Relaxed structures: SbTa on amorphous SiO2

The learned potential PET-MAD made the oxide and the electrode by melting and quenching. DFT then relaxed the atoms toward forces of 0.1 eV/Å.

A periodic stack of oxide and electrode (O68Sb26Si34Ta25), relaxed in r2SCAN:
153
Lattice="10.5 0 0 0 10.5 0 0 0 26.4264" pbc="T T T"
Si 1.31 7.302 0.113
O 0.839 5.75 0.232
O 5.591 7.709 0.164
O 3.03 1.769 0.306
Si 4.118 8.449 0.311
O 8.061 8.871 0.327
O 7.375 3.167 0.517
Si 1.837 2.565 1.043
Si 6.977 7.918 1.023
O 5.518 1.383 1.162
O 0.918 8.259 1.368
O 7.806 6.586 1.522
Si 6.876 2.091 1.688
O 0.854 1.591 1.869
O 3.774 8.613 1.873
O 7.966 0.935 2.083
O 2.477 3.642 2.088
O 6.445 8.614 2.374
Si 4.936 8.765 2.945
Si 0.66 8.866 2.874
O 9.585 9.378 2.851
O 6.476 2.784 3.112
Si 8.101 6.215 3.07
Si 8.651 0.14 3.354
Si 0.805 1.225 3.446
O 1.434 10.201 3.446
O 9.274 5.119 3.544
O 4.931 10.211 3.635
Si 2.601 3.626 3.713
O 6.704 5.759 3.76
O 1.258 7.663 3.808
O 4.652 7.556 3.946
O 9.774 1.152 3.999
O 8.756 7.322 4.135
O 1.608 2.415 4.229
O 4.084 3.2 4.167
O 2.296 5.134 4.266
Si 5.61 2.802 4.495
O 7.493 10.244 4.46
Si 1.808 6.57 4.88
Si 5.913 10.364 4.927
Si 9.426 6.04 4.959
O 5.686 1.409 5.36
Si 6.677 5.454 5.369
O 6.216 3.917 5.502
Si 4.624 7.634 5.548
O 0.379 6.189 5.649
O 3.022 7.226 5.817
O 5.325 9.125 5.9
O 8.209 5.589 5.966
O 5.626 6.473 6.097
Sb 1.902 10.001 8.174
Sb 8.982 1.733 8.577
Sb 5.707 4.051 8.576
Sb 1.461 2.267 8.773
Sb 9.534 4.667 8.912
Sb 5.964 1.267 9.212
Sb 8.738 9.296 9.207
Sb 7.603 6.544 10.125
Sb 3.492 9.818 10.522
Ta 0.497 10.407 10.591
Ta 7.53 3.346 10.794
Sb 0.759 7.522 10.764
Sb 3.645 6.981 11.011
Ta 10.279 2.689 11.109
Sb 4.632 3.55 11.084
Ta 8.025 0.643 11.317
Sb 1.829 4.491 11.798
Ta 9.627 5.309 11.755
Ta 5.283 0.999 12.067
Sb 6.306 8.894 12.212
Ta 9.147 8.385 12.442
Sb 2.251 1.593 12.602
Sb 6.802 5.266 12.897
Ta 1.916 9.185 12.989
Ta 10.18 0.632 13.26
Ta 1.328 6.553 13.578
Ta 4.591 7.057 13.633
Ta 8.277 2.908 13.678
Ta 0.521 3.467 14.137
Ta 7.576 0.101 14.15
Ta 9.224 5.894 14.387
Sb 5.307 2.173 14.492
Ta 7.125 7.746 14.698
Ta 4.917 9.627 14.792
Ta 10.103 8.837 14.956
Ta 1.856 0.696 15.218
Sb 3.277 5.113 15.258
Ta 2.652 8.182 15.54
Ta 6.744 4.878 15.664
Ta 9.738 1.192 15.997
Ta 0.757 5.92 16.181
Ta 7.161 2.008 16.408
Ta 9.214 3.973 16.546
Sb 5.053 7.074 16.599
Sb 1.362 3.037 16.926
Sb 7.551 9.74 16.867
Sb 8.692 6.771 17.08
Sb 3.742 0.003 17.217
Sb 0.831 9.524 17.451
Sb 6.779 4.01 18.399
Sb 8.958 2.205 18.748
O 2.341 9.473 20.285
O 2.374 1.846 20.387
O 3.672 4.341 20.37
O 6.887 0.187 20.477
O 4.029 7.1 20.522
O 9.011 8.912 20.649
O 4.851 2.051 20.914
Si 1.996 0.407 21.042
Si 3.559 8.612 20.972
O 4.657 9.822 21.009
Si 3.45 2.875 21.075
O 0.389 0.379 21.196
Si 5.553 0.659 21.292
Si 3.958 5.651 21.328
Si 7.658 9.554 21.345
Si 9.927 9.73 21.767
O 6.603 8.5 22.008
O 5.264 5.207 22.265
O 2.681 5.717 22.344
O 2.783 0.404 22.493
O 3.038 8.335 22.489
O 8.583 10.346 22.477
O 2.934 3.179 22.608
O 6.116 0.908 22.808
O 0.231 8.816 22.823
Si 3.183 9.629 23.444
Si 2.633 4.545 23.474
Si 6.01 8.415 23.538
Si 5.342 5.419 23.921
O 4.772 9.476 23.855
O 5.351 7.026 23.95
Si 6.467 1.428 24.294
O 7.465 2.703 24.283
O 1.213 4.607 24.252
O 7.392 8.569 24.351
Si 0.485 9.079 24.401
O 3.925 4.797 24.467
O 1.999 9.69 24.568
O 6.577 4.936 24.894
O 5.044 1.714 25.037
O 9.733 9.93 24.997
O 0.479 7.702 25.211
O 7.264 0.419 25.282
Si 8.172 9.599 25.316
Si 7.686 3.828 25.443
O 9.225 4.43 25.437
Si 0.36 4.54 25.654
O 2.907 7.524 26.183
O 4.237 9.99 26.258
Si 4.451 1.089 26.418
O 0.872 3.198 26.361

A periodic stack of oxide and electrode (O68Sb26Si34Ta25), relaxed in r2SCAN:
153
Lattice="10.5 0 0 0 10.5 0 0 0 27.1322" pbc="T T T"
O 1.674 6.308 0.026
O 3.91 0.476 0.212
O 2.929 4.004 0.686
O 5.541 8.983 0.921
Si 6.94 8.197 1.05
O 10.277 7.968 1.134
Si 0.76 6.694 1.315
O 8.077 9.268 1.445
Si 4.52 10.129 1.417
O 10.426 5.322 1.582
O 10.297 0.01 2.041
O 1.921 1.759 1.993
O 3.254 9.318 2.035
Si 2.691 3.214 2.105
Si 9.544 9.075 2.086
O 6.777 7.019 2.188
O 5.274 0.723 2.357
O 10.121 2.729 2.522
O 1.685 7.173 2.57
Si 0.486 1.335 2.675
Si 0.13 4.257 2.792
O 4.068 2.958 2.913
O 4.21 6.972 2.902
O 1.737 4.142 3.038
Si 2.975 8.035 2.98
Si 5.705 7.349 3.349
Si 4.817 1.68 3.57
O 9.322 8.485 3.594
O 5.826 8.984 3.667
O 9.928 4.997 4.014
O 0.719 0.897 4.235
O 3.881 0.772 4.525
O 6.052 2.296 4.458
O 2.833 8.689 4.457
O 8.737 2.263 4.799
O 5.992 7.01 4.934
O 7.545 4.561 5.071
Si 7.294 2.94 5.217
Si 9.081 8.39 5.2
Si 9.063 5.194 5.341
Si 6.083 8.648 5.265
Si 3.433 9.933 5.325
Si 0.617 0.251 5.722
O 9.109 6.801 5.668
O 7.611 8.979 5.691
O 10.202 9.397 5.827
O 4.814 9.329 6.038
O 2.144 10.419 6.21
Si 9.33 2.546 6.325
O 9.75 4.134 6.427
O 10.428 1.425 6.676
O 7.701 2.56 6.862
Sb 4.301 3.119 7.601
Sb 6.005 5.399 7.81
Sb 5.547 0.283 8.742
Sb 1.439 5.679 8.919
Sb 1.717 8.583 8.888
Ta 6.774 2.83 9.084
Sb 4.789 7.315 9.48
Sb 2.161 1.62 9.838
Sb 8.646 0.627 9.906
Ta 3.888 4.578 9.958
Sb 9.168 3.96 10.098
Ta 6.492 5.067 10.679
Ta 3.734 9.715 10.685
Ta 4.881 2.077 10.922
Sb 9.13 7.557 10.889
Ta 6.571 9.065 10.851
Ta 0.764 9.863 11.248
Ta 2.08 7.063 11.389
Ta 10.399 1.956 11.872
Sb 1.622 4.269 12.023
Ta 7.276 2.391 12.218
Ta 4.812 7.069 12.273
Ta 9.579 5.264 12.616
Ta 8.701 10.116 12.562
Ta 2.779 1.541 12.678
Ta 4.292 4.339 12.726
Ta 5.443 10.346 12.908
Ta 2.681 9.044 13.207
Ta 7.444 7.661 13.289
Ta 0.037 8.056 13.367
Sb 6.97 4.884 13.489
Ta 0.568 0.374 14.066
Sb 9.583 2.949 14.309
Ta 2.435 6.436 14.334
Ta 5.262 2.416 14.4
Sb 7.386 0.64 14.829
Sb 4.897 8.23 14.839
Sb 2.563 3.673 14.99
Sb 3.365 0.401 15.244
Ta 5.079 5.439 15.382
Sb 10.05 6.189 15.401
Ta 9.123 9.116 15.674
Ta 1.369 8.695 15.859
Sb 7.216 7.186 16.347
Sb 6.757 3.461 16.729
Sb 0.438 0.927 16.954
Sb 3.061 6.549 17.176
Sb 4.098 3.501 17.429
Sb 8.57 10.379 18.15
Sb 10.284 8.067 18.268
Sb 2.239 9.603 18.365
O 0.472 3.335 19.95
O 2.758 2.275 20.771
O 6.377 5.801 20.917
O 5.216 1.049 20.957
Si 1.163 2.271 21.03
O 0.615 0.745 21.141
O 8.857 4.418 21.134
Si 10.469 4.293 21.212
O 0.403 8.454 21.27
Si 4.197 2.259 21.473
O 4.904 3.693 21.476
O 0.542 5.792 21.543
Si 7.822 5.545 21.682
O 8.698 6.902 21.795
Si 10.3 7.149 22.042
Si 0.513 9.902 22.045
Si 5.579 4.995 22.139
O 0.668 3.243 22.281
Si 5.168 0.395 22.468
O 4.45 9.449 22.606
O 9.626 9.901 22.921
O 4.109 1.585 22.976
O 7.013 4.863 22.97
O 1.831 9.799 22.983
O 4.45 5.677 23.053
O 6.545 0.479 23.308
O 10.418 7.539 23.645
Si 3.187 9.219 23.631
O 3.067 7.651 24.012
Si 9.468 8.792 24.127
O 8.008 8.113 24.299
O 0.196 1.7 24.409
Si 4.122 6.485 24.422
Si 6.65 0.615 24.935
O 5.505 7.203 24.888
O 3.537 10.034 24.97
O 8.12 1.19 25.343
Si 6.775 8.082 25.347
O 5.365 1.472 25.449
O 9.861 9.72 25.422
Si 9.718 0.864 25.467
O 3.485 5.467 25.534
O 2.647 1.904 25.619
Si 1.1 2.358 25.644
O 6.416 9.644 25.562
Si 3.873 0.875 25.8
O 1.219 3.975 25.845
Si 2.34 4.93 26.581
O 0.059 1.578 26.718
O 7.27 7.492 26.771

A periodic stack of oxide and electrode (O68Sb26Si34Ta25), relaxed in r2SCAN:
153
Lattice="10.5 0 0 0 10.5 0 0 0 27.7669" pbc="T T T"
Si 2.802 4.765 0.029
O 1.222 4.932 0.427
Si 0.221 6.224 0.425
Si 1.59 8.99 0.396
O 0.438 1.477 0.531
O 1.051 7.542 0.817
O 6.325 7.943 0.982
O 3.625 3.966 1.2
Si 3.816 2.341 1.358
O 9.486 6.136 1.46
O 1.571 9.935 1.707
Si 1.124 0.985 1.934
O 2.482 1.839 2.131
O 5.1 1.767 2.155
O 6.974 10.266 2.307
Si 6.688 8.638 2.377
Si 9.138 6.616 2.963
O 7.997 7.812 2.976
Si 6.18 0.987 3.081
O 5.238 8.525 3.135
O 0.071 1.147 3.161
O 7.075 2.165 3.738
O 8.615 5.286 3.727
O 0.084 6.964 3.682
O 3.023 10.133 4.233
Si 4.521 9.439 4.271
O 5.508 0.227 4.363
O 10.323 3.304 4.609
Si 10.282 1.669 4.691
O 4.414 4.224 5.003
Si 9.287 4.513 4.987
O 2.05 5.323 5.029
Si 0.834 6.429 5.042
Si 7.447 2.381 5.316
O 8.799 1.376 5.392
O 0.996 0.974 5.542
O 4.378 8.381 5.481
Si 2.509 0.369 5.634
O 8.039 3.832 5.746
O 1.511 7.747 5.686
O 10.116 5.645 5.818
O 3.534 1.605 5.888
Si 3.361 5.093 5.999
Si 4.469 2.921 6.059
O 6.025 2.364 6.163
Si 2.998 8.083 6.31
O 3.471 6.54 6.793
O 2.644 9.668 6.767
O 3.59 3.88 7.135
Sb 10.494 5.75 9.07
Sb 8.025 7.881 9.349
Sb 5.885 5.566 9.587
Sb 0.361 8.746 9.642
Sb 5.353 0.777 9.855
Sb 3.354 8.2 9.882
Sb 2.458 1.116 10.2
Sb 7.559 3.129 10.227
Sb 3.266 4.291 10.526
Ta 8.581 5.719 11.25
Sb 0.219 3.732 11.382
Ta 1.324 6.465 11.488
Sb 6.777 8.164 11.828
Ta 1.657 9.549 12.09
Ta 4.444 9.87 12.112
Ta 5.632 4.344 12.156
Ta 4.218 6.853 12.172
Sb 9.194 0.549 12.288
Ta 9.656 7.995 12.397
Ta 6.519 1.612 12.481
Ta 3.745 1.935 12.641
Ta 8.397 3.526 13.166
Ta 2.536 4.365 13.272
Ta 0.884 1.931 13.395
Ta 10.276 5.354 13.759
Ta 7.221 6.189 13.82
Ta 1.76 7.433 14.069
Ta 7.647 9.501 14.117
Sb 4.827 8.425 14.51
Ta 10.475 9.978 14.616
Ta 2.637 10.44 14.596
Ta 5.831 3.487 14.751
Ta 4.326 5.734 14.755
Ta 5.393 0.688 14.857
Ta 8.299 1.553 15.094
Sb 9.339 7.459 15.327
Ta 3.178 2.611 15.452
Ta 0.329 2.971 15.811
Ta 8.489 4.365 15.978
Sb 1.812 5.365 15.958
Sb 6.436 6.395 16.534
Sb 1.631 8.839 16.737
Sb 7.242 9.856 16.915
Sb 3.886 0.21 17.275
Sb 6.624 2.364 17.314
Sb 9.973 0.549 17.368
Sb 4.34 4.406 17.44
Sb 2.156 2.359 18.14
Sb 9.589 7.103 18.304
Sb 10.319 4.382 18.356
Sb 7.597 5.096 18.905
O 7.92 0.851 20.435
O 10.293 1.884 21.01
O 10.38 9.717 20.99
Si 9.404 0.527 21.174
O 0.469 6.947 21.327
O 1.056 4.237 21.707
O 5.984 10.045 21.759
Si 7.124 0.706 21.895
Si 0.142 8.425 21.989
Si 0.282 2.866 22.193
Si 1.021 5.756 22.328
O 8.591 0.382 22.612
O 9.205 8.241 22.673
O 2.481 6.283 22.828
O 6.426 1.829 22.877
O 4.1 8.395 22.92
O 1.415 8.668 23.005
O 9.517 3.373 23.106
Si 5.401 9.325 23.116
O 1.182 1.927 23.179
Si 2.71 7.763 23.49
O 0.037 5.695 23.628
O 6.693 8.516 23.645
Si 8.276 8.38 23.965
O 5.015 0.023 24.15
Si 9.96 4.348 24.342
Si 5.88 1.393 24.372
O 8.389 6.988 24.715
Si 1.15 2.097 24.797
O 8.817 9.553 24.935
O 0.736 3.647 25.068
O 2.795 7.62 25.108
O 4.996 2.495 25.153
O 7.119 1.043 25.34
O 2.573 1.645 25.373
O 8.771 4.606 25.404
O 0.048 1.239 25.588
Si 8.634 6.114 26.013
Si 7.908 10.324 26.029
Si 3.719 2.461 26.153
O 5.114 7.56 26.326
O 3.134 3.937 26.438
Si 3.534 7.559 26.558
O 6.958 9.19 26.627
O 10.052 6.42 26.732
O 7.394 6.444 26.985
Si 10.38 0.596 27.056
O 0.618 9.659 27.061
O 8.793 0.402 27.241
Si 6.465 7.768 27.17
O 3.285 6.251 27.463
O 3.047 8.812 27.473
O 3.985 1.766 27.599

A periodic stack of oxide and electrode (O68Sb26Si34Ta25), relaxed in r2SCAN:
153
Lattice="10.5 0 0 0 10.5 0 0 0 26.4688" pbc="T T T"
Si 7.682 4.126 0.249
O 6.414 5.13 0.207
Si 4.869 5.535 0.494
O 0.432 2.926 0.678
O 9.047 4.862 0.708
O 2.976 2.135 0.787
O 9.077 9.704 1.112
O 7.463 2.912 1.302
O 1.056 5.438 1.275
O 4.697 6.916 1.331
Si 3.699 8.188 1.326
Si 10.403 4.297 1.378
O 4.24 4.373 1.415
Si 3.86 2.894 1.9
O 2.259 7.733 1.907
O 10.105 7.472 2.045
O 5.201 2.019 2.105
Si 1.042 6.743 2.247
O 4.321 9.368 2.231
Si 9.481 8.899 2.458
Si 6.685 2.412 2.63
O 10.126 4.083 2.971
O 2.924 3.057 3.209
O 8.111 8.824 3.315
O 7.551 1.244 3.397
O 0.136 9.568 3.377
O 7.365 6.297 3.719
O 6.462 3.575 3.756
O 1.065 6.166 3.775
Si 4.602 9.539 3.797
O 0.827 1.48 3.871
O 5.043 0.541 4.227
Si 7.187 7.865 4.205
Si 0.209 4.872 4.278
O 5.689 8.437 4.262
Si 1.939 2.554 4.374
Si 0.293 0.123 4.586
O 3.197 9.421 4.601
Si 7.989 1.078 4.982
O 1.195 3.833 5.044
O 9.344 0.307 5.23
O 9.476 5.345 5.218
Si 7.968 5.923 5.223
O 2.818 1.696 5.421
Si 6.699 3.436 5.362
O 8.076 2.592 5.563
Si 2.84 0.08 5.707
O 7.807 7.492 5.705
Si 5.366 0.909 5.797
O 6.874 0.312 5.905
O 1.254 10.228 5.86
O 5.488 2.533 5.996
O 6.952 4.901 5.983
O 4.212 0.114 6.651
Sb 9.839 8.015 8.744
Sb 7.912 10.362 9.27
Sb 7.699 6.34 9.447
Sb 3.195 1.115 9.537
Sb 6.05 2.28 9.501
Sb 9.247 3.513 9.578
Sb 1.673 4.015 9.827
Sb 2.235 7.733 10.512
Sb 5.859 8.673 10.555
Ta 10.29 6.213 10.889
Sb 4.696 4.831 11.014
Sb 0.404 0.328 11.45
Ta 8.2 1.47 11.66
Ta 8.733 8.428 11.705
Ta 3.239 10.044 11.943
Sb 5.347 1.315 12.118
Ta 2.884 2.675 12.126
Ta 0.05 3.204 12.21
Ta 2.085 5.484 12.404
Ta 4.138 7.446 12.694
Sb 7.64 3.87 12.811
Ta 0.916 8.353 12.967
Sb 7.048 6.718 13.051
Ta 6.347 9.485 13.396
Ta 9.99 5.752 13.497
Ta 4.62 4.868 13.789
Ta 9.121 10.468 13.806
Ta 1.459 1.112 14.023
Ta 6.804 1.658 14.483
Ta 1.751 4.02 14.721
Ta 3.677 9.477 14.728
Sb 3.946 2.148 14.791
Ta 9.466 2.885 14.802
Ta 2.332 6.829 15.054
Ta 8.546 7.974 15.141
Ta 5.415 7.259 15.189
Ta 7.374 4.983 15.386
Sb 0.892 9.3 15.623
Ta 6.722 9.826 16.14
Sb 10.103 5.45 16.282
Ta 9.408 0.599 16.451
Sb 4.021 5.083 16.601
Sb 0.975 2.382 16.873
Sb 7.517 2.54 17.081
Sb 4.302 0.533 17.475
Ta 4.254 8.05 17.465
Sb 6.782 6.68 17.614
Sb 8.938 8.754 17.953
Sb 1.758 7.092 18.183
Sb 6.086 9.489 19.156
Sb 2.944 9.376 19.527
O 5.096 4.079 19.567
O 2.781 2.344 20.521
O 10.485 3.343 20.585
O 7.646 3.389 20.568
Si 3.873 3.612 20.608
Si 6.208 4.14 20.822
O 2.566 4.643 20.762
O 9.127 1.157 20.991
Si 1.556 3.353 21.084
O 0.035 9.242 21.074
Si 9.04 2.775 21.191
O 6.528 5.659 21.318
O 8.736 7.091 21.388
O 5.033 3.482 21.811
Si 9.855 0.032 21.883
Si 9.712 8.191 22.05
Si 7.519 6.479 22.298
O 1.432 3.132 22.682
O 8.89 9.486 22.723
O 8.895 3.04 22.777
O 0.371 0.727 22.932
O 6.914 7.761 23.073
O 0.095 7.418 23.163
O 2.361 5.367 23.443
O 8.086 5.473 23.418
Si 1.401 4.158 23.913
O 3.519 7.639 23.929
Si 8.832 4.149 23.95
O 5.243 9.637 24.118
O 10.368 4.529 24.292
Si 6.564 8.65 24.378
Si 0.642 0.29 24.475
O 1.302 9.319 24.467
Si 2.9 6.314 24.617
Si 0.563 7.888 24.654
Si 4.363 8.544 24.964
O 8.006 3.575 25.215
O 9.761 0.274 25.303
O 1.606 1.256 25.282
O 2.102 3.691 25.282
O 7.594 9.442 25.297
O 1.541 6.831 25.364
O 5.713 7.677 25.385
O 3.966 5.646 25.617
O 9.782 8.113 25.603
Si 9.037 9.506 25.981
Si 1.752 2.492 26.293
O 3.533 8.845 26.313

A periodic stack of oxide and electrode (O68Sb26Si34Ta25), relaxed in r2SCAN:
153
Lattice="10.5 0 0 0 10.5 0 0 0 27.4458" pbc="T T T"
Si 1.187 5.882 0.138
O 1.828 1.6 0.339
Si 0.886 2.938 0.518
O 5.031 7.859 0.574
O 7.849 9.409 0.64
O 1.409 4.428 0.836
O 1.366 9.533 0.852
O 0.728 6.984 1.241
Si 6.078 4.925 1.393
O 7.324 6.031 1.545
O 4.589 5.533 1.608
O 10.315 2.678 1.719
Si 4.412 7.143 1.875
Si 1.446 8.29 1.9
O 6.809 0.595 2.186
O 2.952 7.762 2.181
Si 7.949 9.893 2.15
O 9.438 10.468 2.455
O 6.659 4.102 2.718
O 9.326 4.789 3.012
Si 7.8 5.305 2.961
Si 10.113 3.381 3.17
O 5.303 7.411 3.166
O 7.676 8.688 3.219
O 0.753 8.827 3.285
Si 6.01 0.842 3.547
Si 0.024 10.248 3.656
O 1.224 0.869 3.833
O 4.646 1.662 3.884
O 1.072 3.484 3.915
Si 6.628 7.694 4.019
O 9.226 2.456 4.149
O 5.609 9.86 4.07
O 7.485 6.304 4.187
O 7.075 1.384 4.623
Si 1.422 2.175 4.833
O 9.637 10.471 5.031
Si 4.214 1.497 5.483
Si 9.421 1.543 5.497
O 2.838 2.285 5.581
O 6.045 8.014 5.551
Si 5.502 9.539 5.675
O 4.107 10.401 5.953
O 0.36 2.038 6.058
Si 6.838 1.354 6.232
O 5.416 2.133 6.43
O 6.59 10.298 6.632
O 8.318 1.815 6.682
Sb 2.111 6.651 8.761
Sb 0.243 8.81 8.959
Sb 4.803 7.645 9.126
Sb 4.832 4.679 9.364
Sb 1.204 1.032 9.519
Sb 8.459 0.981 10.116
Sb 3.905 1.68 10.075
Sb 8.248 4.169 10.271
Sb 5.928 10.205 10.349
Ta 2.873 9.294 10.691
Sb 1.044 4.265 11.326
Ta 0.733 7.14 11.297
Sb 8.27 7.481 11.328
Ta 3.352 6.057 11.408
Ta 10.436 9.834 11.703
Ta 6.179 5.302 11.888
Ta 5.306 8.166 12.079
Ta 9.878 2.076 12.23
Ta 2.074 1.345 12.351
Ta 7.029 2.565 12.378
Ta 4.588 0.431 12.801
Sb 4.203 3.557 12.93
Ta 9.107 5.055 13.009
Ta 7.772 10.119 12.954
Ta 2.487 8.606 13.137
Ta 1.504 5.82 13.806
Ta 9.997 8.007 13.776
Ta 4.387 6.367 14.004
Ta 7.224 7.215 13.963
Ta 0.107 0.281 14.362
Sb 0.739 3.214 14.521
Ta 6.621 4.424 14.504
Ta 8.594 2.357 14.742
Sb 6.21 1.183 14.873
Ta 5.151 8.955 15.005
Sb 2.829 0.256 15.085
Ta 9.11 6.091 15.626
Ta 2.351 7.559 15.676
Ta 7.905 9.334 15.863
Sb 3.902 4.654 16.185
Ta 6.115 6.761 16.468
Sb 0.064 8.752 16.607
Sb 0.949 5.323 16.995
Sb 9.834 1.253 17.098
Sb 7.794 4.099 17.129
Sb 5.329 0.314 17.575
Sb 3.963 8.382 17.856
Sb 8.357 7.479 18.274
Sb 5.413 4.497 18.67
Sb 7.876 10.332 18.747
Sb 5.761 7.122 19.629
O 9.269 4.074 20.159
O 1.216 2.679 20.533
O 1.164 5.414 20.501
Si 0.322 4.021 20.766
O 2.382 0.248 21.477
O 2.407 7.885 21.532
Si 8.691 4.4 21.7
Si 1.848 6.316 21.719
Si 1.489 1.618 21.761
O 8.572 6.013 21.849
O 9.521 8.456 21.852
O 10.496 0.887 21.958
O 2.999 5.267 22.227
O 7.36 3.674 22.257
O 10.17 3.959 22.318
Si 2.284 9.337 22.345
Si 9.979 9.909 22.509
Si 9.579 7.014 22.648
O 0.617 6.515 22.73
O 2.283 2.644 22.852
O 4.796 3.441 23.093
Si 3.245 3.969 23.209
O 0.873 9.396 23.186
O 8.589 10.223 23.247
Si 6.362 3.156 23.461
O 3.347 9.52 23.548
O 6.7 1.57 23.713
O 9.128 6.901 24.194
Si 7.986 0.766 24.298
O 9.2 1.805 24.633
O 3.001 4.718 24.669
O 6.702 3.917 24.834
O 2.468 7.496 24.844
Si 2.926 9.071 25.057
Si 3.189 6.146 25.452
O 4.763 6.512 25.637
O 7.717 10.427 25.659
Si 9.293 6.6 25.774
O 1.892 10.088 25.821
O 4.281 9.105 25.924
O 6.723 8.109 26.048
Si 9.525 2.032 26.199
O 8.205 5.478 26.225
Si 7.351 4.106 26.298
O 0.19 5.977 26.313
Si 5.199 7.873 26.423
O 9.216 8.113 26.379
O 0.2 3.092 26.491
Si 7.919 9.067 26.537
O 10.135 0.623 26.833
O 8.181 2.771 26.763
O 2.659 6.133 26.978
Si 1.2 0.189 27.179
O 6.164 4.222 27.399

A periodic stack of oxide and electrode (O68Sb26Si34Ta25), relaxed in r2SCAN:
153
Lattice="10.5 0 0 0 10.5 0 0 0 25.0647" pbc="T T T"
Si 6.967 0.122 0.068
Si 6.83 5.419 0.366
Si 4.084 6.519 0.496
O 9.222 3.175 0.558
O 3.246 5.167 0.884
O 5.601 6.256 0.94
Si 4.294 0.823 0.975
Si 0.6 7.684 0.994
O 9.478 7.824 1.027
O 5.635 10.373 0.963
O 8.229 0.015 1.06
O 0.898 6.099 1.109
O 1.171 3.417 1.347
O 3.604 7.822 1.292
O 3.004 10.41 1.296
O 8.002 5.548 1.486
Si 1.83 4.895 1.624
Si 10.182 2.922 1.837
O 4.39 1.979 2.122
Si 8.646 6.905 2.069
Si 2.902 9.018 2.097
O 1.335 8.563 2.166
O 10.051 1.359 2.358
Si 8.56 0.658 2.502
O 7.611 1.939 2.746
O 7.463 7.771 2.746
O 9.712 3.898 3.037
O 1.927 4.938 3.242
O 9.784 6.621 3.174
O 5.899 3.788 3.476
O 3.699 9.341 3.491
Si 4.705 2.618 3.598
O 8.218 10.088 3.698
O 3.706 6.841 3.949
Si 7.007 2.684 4.048
Si 7.564 8.631 4.109
O 3.33 3.023 4.354
O 5.743 1.702 4.539
Si 4.381 8.263 4.509
Si 2.131 4.091 4.613
Si 9.694 3.92 4.656
O 5.995 8.573 4.671
Si 9.919 6.862 4.754
O 8.279 3.116 4.997
O 0.709 3.378 5.047
O 0.977 7.274 5.071
O 8.706 7.936 5.098
Si 2.567 6.822 5.195
O 9.57 5.385 5.361
O 2.527 5.26 5.692
O 3.449 8.075 5.896
Sb 6.032 3.741 7.673
Sb 6.689 6.748 7.729
Sb 3.946 1.914 8.425
Sb 4.069 6.203 8.691
Sb 8.901 0.338 8.931
Sb 1.27 7.125 8.989
Sb 5.765 9.596 9.09
Sb 9.146 3.216 9.298
Sb 1.762 3.569 9.354
Sb 8.722 7.045 9.676
Sb 2.469 9.95 9.688
Ta 6.427 1.909 9.823
Ta 4.429 4.149 10.569
Ta 5.934 7.161 10.718
Ta 10.332 9.155 10.754
Ta 0.334 1.581 11.033
Ta 3.182 7.336 11.28
Ta 3.181 1.851 11.449
Sb 7.071 4.37 11.378
Ta 7.602 9.632 11.357
Ta 4.703 9.849 11.751
Ta 1.934 4.592 12.023
Ta 5.884 1.826 12.43
Ta 8.364 6.724 12.418
Ta 1.769 10.085 12.44
Sb 0.819 7.28 12.646
Sb 8.685 1.508 12.737
Ta 5.11 5.914 12.982
Ta 9.242 9.21 13.477
Ta 1.107 2.293 13.62
Ta 4.117 3.462 13.742
Ta 6.066 8.393 13.746
Sb 9.953 4.715 13.785
Ta 3.785 0.579 14.132
Ta 7.056 3.84 14.196
Ta 3.145 8.225 14.289
Ta 6.902 0.474 14.657
Ta 2.26 5.432 14.653
Ta 7.884 6.361 15.055
Sb 1.1 10.244 15.19
Ta 0.132 7.387 15.297
Sb 5.063 5.892 15.737
Sb 8.935 2.096 15.926
Sb 2.488 2.825 16.109
Sb 8.063 8.888 16.123
Sb 5.431 2.37 16.22
Sb 4.811 9.402 16.266
Sb 7.585 4.371 17.142
Sb 2.56 7.234 17.085
Sb 10.212 5.586 17.338
Sb 0.108 8.373 18.039
O 7.746 10.412 19.358
O 9.638 1.784 19.632
O 2.013 2.1 19.789
O 6.91 7.561 19.806
O 7.189 2.576 20.087
O 4.631 2.828 20.05
Si 8.177 1.295 20.199
Si 7.3 9.082 20.244
O 1.646 5.944 20.338
Si 0.497 2.16 20.433
O 6.078 5.029 20.518
Si 3.281 2.382 20.812
Si 5.971 3.413 20.766
Si 6.731 6.434 21.038
O 0.323 3.678 21.052
O 6.253 9.784 21.33
Si 1.555 4.679 21.426
O 8.458 8.912 21.424
O 0.594 1.008 21.542
O 3.397 7.55 21.531
Si 1.894 6.999 21.596
O 2.82 3.699 21.656
O 8.168 5.981 21.669
O 8.187 0.933 21.816
O 3.628 1.154 21.817
O 0.965 8.274 21.944
O 5.84 7.221 22.155
Si 7.589 9.99 22.322
O 5.816 3.119 22.376
O 1.605 5.761 22.669
Si 4.441 7.83 22.734
Si 0.542 0.808 23.119
Si 3.536 0.377 23.24
O 8.195 3.224 23.189
Si 8.754 6.079 23.185
O 4.254 9.405 23.188
Si 0.146 8.517 23.33
O 9.45 7.487 23.379
O 10.064 10.046 23.439
O 1.969 0.268 23.612
O 0.141 2.249 23.733
Si 6.701 2.968 23.724
O 9.837 4.944 23.677
O 7.253 9.652 23.857
Si 9.54 3.392 24.05
O 4.046 6.884 23.989
O 7.45 6.103 24.122
O 6.773 1.543 24.432
O 4.123 1.286 24.478
O 1.096 8.236 24.619
O 6.304 3.97 24.938
